Relaxed structures from a DFT study of these cases:
- SnCl4 adsorbed on amorphous SiO2 with 4.1 OH per nm²
- the reaction O-H* + SnCl4 → O-SnCl3* + HCl on amorphous SiO2 with 4.1 OH per nm²

They can include metastable forms and reference structures, such as a clean host or a free molecule. Learned potentials proposed many of the starting structures, and made any amorphous part.

A slab (Cl4H12O60Si29Sn), relaxed in r2SCAN+rVV10 with the first 34 atoms held:
106
Lattice="12.0481 0 0 -0.1842 12.0409 0 0 0 30" pbc="T T F"
H 6.495 8.504 6
H 1.397 2.37 6.221
H 5.891 4.253 6.189
H 11.44 11.547 6.236
O 0.269 11.59 6.618
O 0.771 2.226 6.933
O 8.161 3.645 7.092
H 10.634 4.226 7.212
Si 6.606 3.958 7.436
Si 6.571 8.685 7.449
Si 0.771 0.764 7.654
O 7.192 10.182 7.744
H 2.94 4.14 7.884
Si 9.444 3.98 8.027
O 5.941 2.668 8.148
O 7.549 7.546 8.092
O 5.076 8.57 8.086
O 2.237 0.405 8.21
O 6.488 5.182 8.481
O 9.145 0.083 8.704
O 11.695 0.874 8.784
O 9.067 5.368 8.81
O 3.884 10.753 8.875
O 9.703 2.679 8.951
Si 7.654 6.183 8.968
Si 7.948 10.878 9
Si 3.326 0.06 9.346
Si 10.2 1.178 9.301
Si 4.285 9.267 9.312
O 8.806 9.659 9.647
O 2.968 8.441 9.835
O 6.863 11.426 10.101
O 5.329 9.28 10.562
O 2.308 11.819 10.685
Si 3.008 4.297 9.333
O 2.998 5.893 9.471
O 4.471 1.165 9.66
Si 5.365 2.517 9.671
O 4.38 3.748 9.987
O 1.798 3.605 10.165
O 7.32 6.426 10.535
Si 2.853 7.024 10.583
O 6.527 2.626 10.814
O 10.355 1.093 10.901
Si 9.208 9.473 11.209
O 1.423 6.804 11.319
O 10.697 10.002 11.463
O 11.725 3.277 11.571
O 4.145 7.03 11.576
Si 1.293 3.32 11.681
O 9.011 7.961 11.714
Si 7.114 11.479 11.706
O 9.044 3.172 11.784
Si 10.453 2.351 11.926
Si 4.966 8.404 11.914
O 7.964 0.854 12.031
Si 7.611 2.426 12.011
Si 7.662 7.089 11.961
Si 2.024 0.295 12.14
O 8.195 10.359 12.102
O 1.95 1.925 12.217
O 0.359 11.773 12.382
O 6.412 7.998 12.499
O 1.686 4.577 12.663
O 5.881 11.293 12.736
Si 1.19 6.129 12.782
O 3.962 9.255 12.849
Si 11.447 10.554 12.782
O 7.953 6.042 13.152
O 2.811 11.662 13.25
O 0.235 9.27 13.297
O 10.723 1.795 13.409
O 11.725 6.167 13.386
O 7.14 2.736 13.529
O 1.982 7.171 13.769
Si 3.374 10.302 13.939
O 10.388 11.183 13.857
Cl 4.896 5.031 14.336
Si 1.174 8.479 14.36
Si 5.964 11.244 14.389
Si 10.316 0.642 14.469
H 8.018 10.365 14.582
Si 8.267 6.394 14.714
O 8.762 0.904 14.809
O 9.696 7.179 14.762
O 2.244 9.57 14.845
Si 7.402 1.817 14.871
Si 11.209 6.649 14.87
O 7.117 10.204 14.883
O 4.571 10.667 14.938
O 6.246 0.697 14.955
H 6.981 8.196 15.214
O 7.1 7.255 15.422
O 0.143 7.826 15.434
O 8.444 5.014 15.556
O 11.248 0.709 15.786
H 9.328 4.909 15.945
O 11.18 5.393 15.911
H 7.597 3.647 16.073
O 7.342 2.712 16.191
H -0.032 5.135 16.316
H 11.065 1.375 16.45
Sn 4.406 5.735 16.458
Cl 4.111 7.983 16.734
Cl 2.34 4.739 16.915
Cl 5.854 4.975 18.057

A slab (Cl4H12O60Si29Sn), relaxed in r2SCAN+rVV10 with the first 34 atoms held:
106
Lattice="12.0481 0 0 -0.1842 12.0409 0 0 0 30" pbc="T T F"
H 6.495 8.504 6
H 1.397 2.37 6.221
H 5.891 4.253 6.189
H 11.44 11.547 6.236
O 0.269 11.59 6.618
O 0.771 2.226 6.933
O 8.161 3.645 7.092
H 10.634 4.226 7.212
Si 6.606 3.958 7.436
Si 6.571 8.685 7.449
Si 0.771 0.764 7.654
O 7.192 10.182 7.744
H 2.94 4.14 7.884
Si 9.444 3.98 8.027
O 5.941 2.668 8.148
O 7.549 7.546 8.092
O 5.076 8.57 8.086
O 2.237 0.405 8.21
O 6.488 5.182 8.481
O 9.145 0.083 8.704
O 11.695 0.874 8.784
O 9.067 5.368 8.81
O 3.884 10.753 8.875
O 9.703 2.679 8.951
Si 7.654 6.183 8.968
Si 7.948 10.878 9
Si 3.326 0.06 9.346
Si 10.2 1.178 9.301
Si 4.285 9.267 9.312
O 8.806 9.659 9.647
O 2.968 8.441 9.835
O 6.863 11.426 10.101
O 5.329 9.28 10.562
O 2.308 11.819 10.685
Si 3.025 4.3 9.33
O 3.03 5.896 9.452
O 4.469 1.164 9.658
Si 5.365 2.511 9.664
O 4.394 3.748 9.991
O 1.819 3.607 10.163
O 7.321 6.42 10.535
Si 2.853 7.018 10.569
O 6.544 2.598 10.785
O 10.355 1.097 10.903
Si 9.198 9.473 11.216
O 1.407 6.773 11.266
O 11.739 3.282 11.539
O 10.672 10.017 11.518
O 4.134 7.029 11.578
O 9.047 3.182 11.745
Si 1.307 3.321 11.675
O 9.005 7.958 11.713
Si 7.106 11.486 11.702
Si 10.46 2.374 11.905
Si 4.962 8.401 11.914
Si 7.622 2.427 11.981
Si 7.659 7.08 11.964
Si 2.01 0.288 12.143
O 7.973 0.851 12.062
O 8.167 10.348 12.103
O 1.958 1.923 12.218
O 0.329 11.805 12.389
O 6.408 7.989 12.495
O 1.688 4.581 12.659
Si 1.176 6.134 12.746
O 5.856 11.308 12.709
Si 11.394 10.62 12.836
O 3.974 9.257 12.856
O 7.949 6.036 13.157
O 2.77 11.626 13.263
O 10.714 1.867 13.407
O 11.714 6.15 13.354
O 0.178 9.364 13.422
O 7.123 2.782 13.474
O 1.946 7.221 13.69
O 10.304 11.294 13.863
Si 3.372 10.282 13.958
Cl 4.844 4.907 14.274
Si 1.155 8.483 14.379
H 8.007 10.336 14.404
Si 5.963 11.259 14.358
Si 10.29 0.757 14.501
Si 8.256 6.406 14.721
Si 7.332 1.913 14.845
O 9.707 7.15 14.763
O 7.148 10.25 14.836
O 6.265 0.715 14.904
O 8.782 1.162 14.938
Si 11.212 6.602 14.853
O 2.281 9.515 14.885
O 4.581 10.683 14.936
H 7.022 8.248 15.179
O 7.124 7.312 15.404
O 0.154 7.761 15.438
O 8.408 5.022 15.577
O 11.279 0.771 15.777
H 9.304 4.898 15.933
O 11.159 5.315 15.858
H 7.446 3.75 16.037
O 6.977 2.885 16.087
H -0.05 4.982 16.199
H 11.185 1.458 16.439
Sn 4.297 4.179 16.379
Cl 3.686 1.973 16.476
Cl 2.268 5.301 16.785
Cl 5.618 4.969 18.075

A slab (Cl4H12O60Si29Sn), relaxed in r2SCAN+rVV10 with the first 34 atoms held:
106
Lattice="12.0481 0 0 -0.1842 12.0409 0 0 0 30" pbc="T T F"
H 6.495 8.504 6
H 1.397 2.37 6.221
H 5.891 4.253 6.189
H 11.44 11.547 6.236
O 0.269 11.59 6.618
O 0.771 2.226 6.933
O 8.161 3.645 7.092
H 10.634 4.226 7.212
Si 6.606 3.958 7.436
Si 6.571 8.685 7.449
Si 0.771 0.764 7.654
O 7.192 10.182 7.744
H 2.94 4.14 7.884
Si 9.444 3.98 8.027
O 5.941 2.668 8.148
O 7.549 7.546 8.092
O 5.076 8.57 8.086
O 2.237 0.405 8.21
O 6.488 5.182 8.481
O 9.145 0.083 8.704
O 11.695 0.874 8.784
O 9.067 5.368 8.81
O 3.884 10.753 8.875
O 9.703 2.679 8.951
Si 7.654 6.183 8.968
Si 7.948 10.878 9
Si 3.326 0.06 9.346
Si 10.2 1.178 9.301
Si 4.285 9.267 9.312
O 8.806 9.659 9.647
O 2.968 8.441 9.835
O 6.863 11.426 10.101
O 5.329 9.28 10.562
O 2.308 11.819 10.685
Si 3.01 4.296 9.331
O 3.007 5.892 9.461
O 4.472 1.164 9.661
Si 5.363 2.517 9.669
O 4.381 3.748 9.987
O 1.804 3.595 10.16
O 7.315 6.423 10.533
Si 2.851 7.021 10.575
O 6.527 2.634 10.812
O 10.338 1.082 10.903
Si 9.203 9.471 11.213
O 1.41 6.79 11.286
O 10.695 9.98 11.488
O 11.731 3.255 11.558
O 4.137 7.029 11.576
Si 1.298 3.307 11.676
O 8.996 7.96 11.717
Si 7.106 11.482 11.705
O 9.05 3.173 11.767
Si 10.453 2.344 11.923
Si 4.958 8.404 11.913
Si 7.612 2.444 12.003
Si 7.648 7.085 11.961
Si 2.013 0.281 12.143
O 7.933 0.865 12.062
O 8.197 10.372 12.1
O 1.958 1.915 12.221
O 0.335 11.784 12.364
O 6.406 8.003 12.493
O 1.68 4.572 12.651
O 5.863 11.282 12.718
Si 1.172 6.123 12.751
Si 11.438 10.565 12.798
O 3.96 9.253 12.852
O 7.922 6.034 13.153
O 11.703 6.161 13.341
O 0.25 9.309 13.344
O 2.766 11.621 13.268
O 10.707 1.803 13.413
O 7.164 2.793 13.527
O 1.961 7.163 13.732
O 10.373 11.203 13.863
Si 3.367 10.276 13.96
Si 1.177 8.457 14.37
Si 5.95 11.264 14.37
Si 10.321 0.66 14.49
H 8.027 10.432 14.571
Si 8.235 6.43 14.71
O 9.69 7.164 14.731
O 8.761 0.939 14.837
Si 7.4 1.824 14.826
Si 11.196 6.623 14.835
O 6.215 0.745 14.88
O 2.286 9.498 14.89
O 7.129 10.269 14.881
O 4.572 10.677 14.94
H 7.022 8.287 15.177
O 7.105 7.343 15.379
O 0.14 7.779 15.423
O 8.37 5.047 15.574
O 11.243 0.731 15.804
O 11.15 5.339 15.836
H 7.574 3.735 15.944
H 9.249 4.909 15.969
O 7.327 2.784 16.145
H 10.994 1.351 16.499
H 11.864 5.17 16.453
Cl 9.929 3.041 17.784
Cl 7.171 0.263 17.953
Sn 7.752 2.436 18.473
Cl 6.25 4.184 18.583
Cl 8.22 2.176 20.739

A slab (Cl4H12O60Si29Sn), relaxed in r2SCAN+rVV10 with the first 34 atoms held:
106
Lattice="12.0481 0 0 -0.1842 12.0409 0 0 0 30" pbc="T T F"
H 6.495 8.504 6
H 1.397 2.37 6.221
H 5.891 4.253 6.189
H 11.44 11.547 6.236
O 0.269 11.59 6.618
O 0.771 2.226 6.933
O 8.161 3.645 7.092
H 10.634 4.226 7.212
Si 6.606 3.958 7.436
Si 6.571 8.685 7.449
Si 0.771 0.764 7.654
O 7.192 10.182 7.744
H 2.94 4.14 7.884
Si 9.444 3.98 8.027
O 5.941 2.668 8.148
O 7.549 7.546 8.092
O 5.076 8.57 8.086
O 2.237 0.405 8.21
O 6.488 5.182 8.481
O 9.145 0.083 8.704
O 11.695 0.874 8.784
O 9.067 5.368 8.81
O 3.884 10.753 8.875
O 9.703 2.679 8.951
Si 7.654 6.183 8.968
Si 7.948 10.878 9
Si 3.326 0.06 9.346
Si 10.2 1.178 9.301
Si 4.285 9.267 9.312
O 8.806 9.659 9.647
O 2.968 8.441 9.835
O 6.863 11.426 10.101
O 5.329 9.28 10.562
O 2.308 11.819 10.685
Si 3.006 4.297 9.334
O 2.994 5.893 9.472
O 4.471 1.165 9.661
Si 5.365 2.517 9.671
O 4.378 3.748 9.987
O 1.797 3.603 10.165
O 7.321 6.426 10.535
Si 2.852 7.025 10.584
O 6.524 2.63 10.818
O 10.357 1.093 10.901
Si 9.209 9.473 11.208
O 1.422 6.806 11.321
O 10.699 10.001 11.46
O 11.725 3.276 11.575
O 4.146 7.03 11.575
Si 1.293 3.319 11.682
O 9.012 7.961 11.713
Si 7.114 11.479 11.706
O 9.045 3.171 11.787
Si 10.453 2.349 11.928
Si 4.966 8.404 11.913
O 7.966 0.855 12.023
Si 7.611 2.425 12.011
Si 7.663 7.089 11.961
Si 2.025 0.294 12.14
O 8.196 10.359 12.102
O 1.951 1.924 12.218
O 0.362 11.769 12.382
O 6.414 7.999 12.497
O 1.686 4.577 12.663
O 5.884 11.298 12.74
Si 1.19 6.128 12.783
O 3.964 9.256 12.849
Si 11.452 10.549 12.779
O 7.954 6.044 13.153
O 2.813 11.662 13.25
O 0.24 9.263 13.29
O 10.723 1.788 13.41
O 11.725 6.166 13.387
O 7.142 2.729 13.531
O 1.983 7.166 13.773
Si 3.374 10.302 13.939
O 10.395 11.175 13.857
Cl 4.915 5.02 14.295
Si 1.175 8.476 14.359
Si 5.964 11.246 14.393
Si 10.316 0.632 14.467
H 8.015 10.36 14.576
Si 8.262 6.403 14.715
O 8.759 0.884 14.797
O 9.693 7.185 14.761
O 2.243 9.571 14.844
Si 7.408 1.81 14.871
Si 11.205 6.652 14.869
O 7.115 10.202 14.885
O 4.571 10.667 14.94
O 6.245 0.697 14.965
H 6.981 8.212 15.209
O 7.094 7.269 15.414
O 0.142 7.826 15.432
O 8.433 5.029 15.568
O 11.24 0.706 15.79
H 9.322 4.918 15.946
O 11.167 5.395 15.91
H 7.613 3.646 16.068
O 7.376 2.707 16.19
H -0.044 5.115 16.296
Sn 4.386 5.699 16.416
H 11.031 1.354 16.465
Cl 4.079 7.941 16.726
Cl 2.319 4.68 16.818
Cl 5.811 4.92 18.026

A slab (Cl4H12O60Si29Sn), relaxed in r2SCAN+rVV10 with the first 34 atoms held:
106
Lattice="12.0481 0 0 -0.1842 12.0409 0 0 0 30" pbc="T T F"
H 6.495 8.504 6
H 1.397 2.37 6.221
H 5.891 4.253 6.189
H 11.44 11.547 6.236
O 0.269 11.59 6.618
O 0.771 2.226 6.933
O 8.161 3.645 7.092
H 10.634 4.226 7.212
Si 6.606 3.958 7.436
Si 6.571 8.685 7.449
Si 0.771 0.764 7.654
O 7.192 10.182 7.744
H 2.94 4.14 7.884
Si 9.444 3.98 8.027
O 5.941 2.668 8.148
O 7.549 7.546 8.092
O 5.076 8.57 8.086
O 2.237 0.405 8.21
O 6.488 5.182 8.481
O 9.145 0.083 8.704
O 11.695 0.874 8.784
O 9.067 5.368 8.81
O 3.884 10.753 8.875
O 9.703 2.679 8.951
Si 7.654 6.183 8.968
Si 7.948 10.878 9
Si 3.326 0.06 9.346
Si 10.2 1.178 9.301
Si 4.285 9.267 9.312
O 8.806 9.659 9.647
O 2.968 8.441 9.835
O 6.863 11.426 10.101
O 5.329 9.28 10.562
O 2.308 11.819 10.685
Si 3.009 4.295 9.332
O 3.004 5.891 9.463
O 4.472 1.164 9.662
Si 5.363 2.518 9.669
O 4.381 3.748 9.987
O 1.804 3.593 10.161
O 7.314 6.423 10.532
Si 2.851 7.021 10.576
O 6.526 2.633 10.812
O 10.339 1.082 10.903
Si 9.204 9.471 11.212
O 1.41 6.793 11.288
O 10.696 9.979 11.486
O 11.731 3.256 11.56
O 4.137 7.029 11.577
Si 1.298 3.307 11.676
O 8.996 7.959 11.715
Si 7.107 11.482 11.705
O 9.05 3.173 11.766
Si 10.454 2.344 11.922
Si 4.958 8.405 11.913
Si 7.613 2.444 12.003
Si 7.648 7.086 11.96
Si 2.013 0.282 12.142
O 7.934 0.865 12.062
O 8.197 10.372 12.1
O 1.958 1.915 12.221
O 0.335 11.785 12.363
O 6.406 8.002 12.494
O 1.68 4.573 12.65
O 5.865 11.283 12.72
Si 1.172 6.123 12.752
Si 11.439 10.564 12.796
O 3.961 9.254 12.853
O 7.924 6.033 13.151
O 11.7 6.162 13.338
O 0.254 9.31 13.34
O 2.765 11.621 13.268
O 10.708 1.803 13.412
O 7.167 2.791 13.529
O 1.959 7.162 13.736
O 10.373 11.201 13.86
Si 3.368 10.277 13.96
Si 1.177 8.459 14.37
Si 5.951 11.264 14.371
Si 10.325 0.658 14.488
H 8.029 10.432 14.582
Si 8.238 6.428 14.707
O 9.69 7.168 14.727
O 8.766 0.938 14.841
Si 7.405 1.823 14.827
Si 11.197 6.626 14.832
O 6.22 0.745 14.884
O 2.287 9.498 14.891
O 7.128 10.266 14.884
O 4.573 10.679 14.94
H 7.016 8.277 15.179
O 7.106 7.334 15.382
O 0.137 7.784 15.423
O 8.382 5.044 15.567
O 11.253 0.722 15.798
O 11.173 5.335 15.826
H 7.585 3.738 15.938
H 9.265 4.904 15.953
O 7.334 2.788 16.144
H 11.02 1.351 16.49
H 11.807 5.266 16.542
Cl 9.947 3.045 17.767
Cl 7.168 0.287 17.968
Sn 7.766 2.461 18.465
Cl 6.288 4.229 18.568
Cl 8.24 2.213 20.732

A slab (Cl4H12O60Si29Sn), relaxed in r2SCAN+rVV10 with the first 34 atoms held:
106
Lattice="12.0481 0 0 -0.1842 12.0409 0 0 0 30" pbc="T T F"
H 6.495 8.504 6
H 1.397 2.37 6.221
H 5.891 4.253 6.189
H 11.44 11.547 6.236
O 0.269 11.59 6.618
O 0.771 2.226 6.933
O 8.161 3.645 7.092
H 10.634 4.226 7.212
Si 6.606 3.958 7.436
Si 6.571 8.685 7.449
Si 0.771 0.764 7.654
O 7.192 10.182 7.744
H 2.94 4.14 7.884
Si 9.444 3.98 8.027
O 5.941 2.668 8.148
O 7.549 7.546 8.092
O 5.076 8.57 8.086
O 2.237 0.405 8.21
O 6.488 5.182 8.481
O 9.145 0.083 8.704
O 11.695 0.874 8.784
O 9.067 5.368 8.81
O 3.884 10.753 8.875
O 9.703 2.679 8.951
Si 7.654 6.183 8.968
Si 7.948 10.878 9
Si 3.326 0.06 9.346
Si 10.2 1.178 9.301
Si 4.285 9.267 9.312
O 8.806 9.659 9.647
O 2.968 8.441 9.835
O 6.863 11.426 10.101
O 5.329 9.28 10.562
O 2.308 11.819 10.685
Si 3.009 4.298 9.332
O 2.997 5.893 9.469
O 4.471 1.166 9.661
Si 5.365 2.517 9.672
O 4.381 3.749 9.986
O 1.8 3.602 10.162
O 7.32 6.429 10.533
Si 2.853 7.024 10.581
O 6.522 2.626 10.822
O 10.359 1.097 10.901
Si 9.206 9.475 11.209
O 1.422 6.805 11.316
O 10.691 10.011 11.468
O 11.724 3.287 11.563
O 4.146 7.029 11.573
Si 1.292 3.321 11.677
O 9.012 7.962 11.713
Si 7.112 11.48 11.705
O 9.041 3.174 11.782
Si 10.453 2.36 11.92
Si 4.967 8.402 11.913
O 7.971 0.852 12.02
Si 7.611 2.423 12.014
Si 7.665 7.087 11.961
Si 2.022 0.294 12.139
O 8.189 10.355 12.104
O 1.944 1.924 12.214
O 0.359 11.769 12.388
O 6.413 7.993 12.501
O 1.689 4.577 12.659
O 5.879 11.299 12.736
Si 1.193 6.128 12.778
O 3.963 9.254 12.848
Si 11.443 10.555 12.79
O 7.965 6.035 13.144
O 2.811 11.661 13.248
O 0.225 9.265 13.301
O 10.73 1.807 13.402
O 11.729 6.163 13.385
O 7.148 2.719 13.535
O 1.983 7.17 13.766
Si 3.371 10.301 13.937
O 10.392 11.185 13.875
Cl 4.915 5.005 14.292
Si 1.171 8.473 14.357
Si 5.963 11.237 14.389
Si 10.326 0.663 14.463
H 7.997 10.319 14.503
Si 8.278 6.362 14.712
O 8.764 0.877 14.795
O 9.697 7.166 14.772
O 2.235 9.573 14.841
Si 7.411 1.8 14.878
Si 11.212 6.636 14.873
O 7.114 10.187 14.868
O 4.567 10.666 14.939
O 6.251 0.684 14.967
H 6.965 8.14 15.221
O 7.099 7.202 15.429
O 0.143 7.819 15.434
O 8.466 4.974 15.534
O 11.278 0.917 15.745
H 9.364 4.848 15.886
O 11.169 5.373 15.9
H 7.624 3.619 16.09
O 7.348 2.69 16.2
H -0.05 4.986 16.202
Sn 4.443 5.724 16.415
H 11.227 0.325 16.496
Cl 4.149 7.976 16.685
Cl 2.372 4.745 16.872
Cl 5.879 4.973 18.03

A slab (Cl3H11O60Si29Sn), relaxed in r2SCAN+rVV10 with the first 34 atoms held:
104
Lattice="12.0481 0 0 -0.1842 12.0409 0 0 0 30" pbc="T T F"
H 6.495 8.504 6
H 1.397 2.37 6.221
H 5.891 4.253 6.189
H 11.44 11.547 6.236
O 0.269 11.59 6.618
O 0.771 2.226 6.933
O 8.161 3.645 7.092
H 10.634 4.226 7.212
Si 6.606 3.958 7.436
Si 6.571 8.685 7.449
Si 0.771 0.764 7.654
O 7.192 10.182 7.744
H 2.94 4.14 7.884
Si 9.444 3.98 8.027
O 5.941 2.668 8.148
O 7.549 7.546 8.092
O 5.076 8.57 8.086
O 2.237 0.405 8.21
O 6.488 5.182 8.481
O 9.145 0.083 8.704
O 11.695 0.874 8.784
O 9.067 5.368 8.81
O 3.884 10.753 8.875
O 9.703 2.679 8.951
Si 7.654 6.183 8.968
Si 7.948 10.878 9
Si 3.326 0.06 9.346
Si 10.2 1.178 9.301
Si 4.285 9.267 9.312
O 8.806 9.659 9.647
O 2.968 8.441 9.835
O 6.863 11.426 10.101
O 5.329 9.28 10.562
O 2.308 11.819 10.685
Si 3.022 4.3 9.329
O 3.024 5.895 9.455
O 4.471 1.164 9.659
Si 5.362 2.513 9.665
O 4.392 3.75 9.989
O 1.818 3.594 10.155
O 7.313 6.427 10.529
Si 2.851 7.019 10.572
O 6.532 2.605 10.8
O 10.34 1.094 10.903
Si 9.196 9.468 11.216
O 1.407 6.775 11.269
O 11.736 3.278 11.525
O 10.672 10.007 11.516
O 4.135 7.029 11.577
O 9.041 3.182 11.745
Si 1.304 3.317 11.669
O 8.998 7.956 11.715
Si 7.104 11.484 11.702
Si 10.457 2.376 11.898
Si 4.962 8.399 11.914
Si 7.617 2.435 11.988
Si 7.655 7.073 11.964
Si 2.003 0.282 12.141
O 7.95 0.855 12.081
O 8.172 10.354 12.105
O 1.95 1.918 12.218
O 0.32 11.8 12.375
O 6.408 7.99 12.499
O 1.693 4.575 12.645
Si 1.167 6.125 12.745
O 5.85 11.295 12.705
Si 11.407 10.598 12.83
O 3.976 9.255 12.862
O 7.939 6.006 13.132
O 11.706 6.15 13.336
O 2.753 11.614 13.265
O 10.713 1.865 13.397
O 0.202 9.348 13.401
O 7.144 2.789 13.503
O 1.951 7.196 13.698
O 10.328 11.271 13.873
Si 3.353 10.269 13.962
Si 5.949 11.233 14.349
Si 1.146 8.454 14.381
H 7.977 10.278 14.38
Si 10.339 0.739 14.49
Si 8.269 6.325 14.708
O 9.692 7.113 14.745
Si 7.39 1.864 14.826
O 7.129 10.233 14.84
O 6.27 0.704 14.893
O 8.816 1.11 14.935
Si 11.203 6.552 14.86
O 2.274 9.491 14.89
O 4.56 10.694 14.939
H 6.976 8.114 15.205
Cl 3.677 2.953 15.335
O 7.102 7.179 15.413
O 0.134 7.74 15.424
O 8.541 4.95 15.517
O 11.344 0.791 15.75
H 7.848 4.332 15.805
O 11.287 5.272 15.84
H 10.413 4.88 15.997
O 7.065 2.804 16.116
H 11.473 1.622 16.21
Sn 5.284 2.73 16.957
Cl 5.065 0.794 18.155
Cl 5.306 4.556 18.333
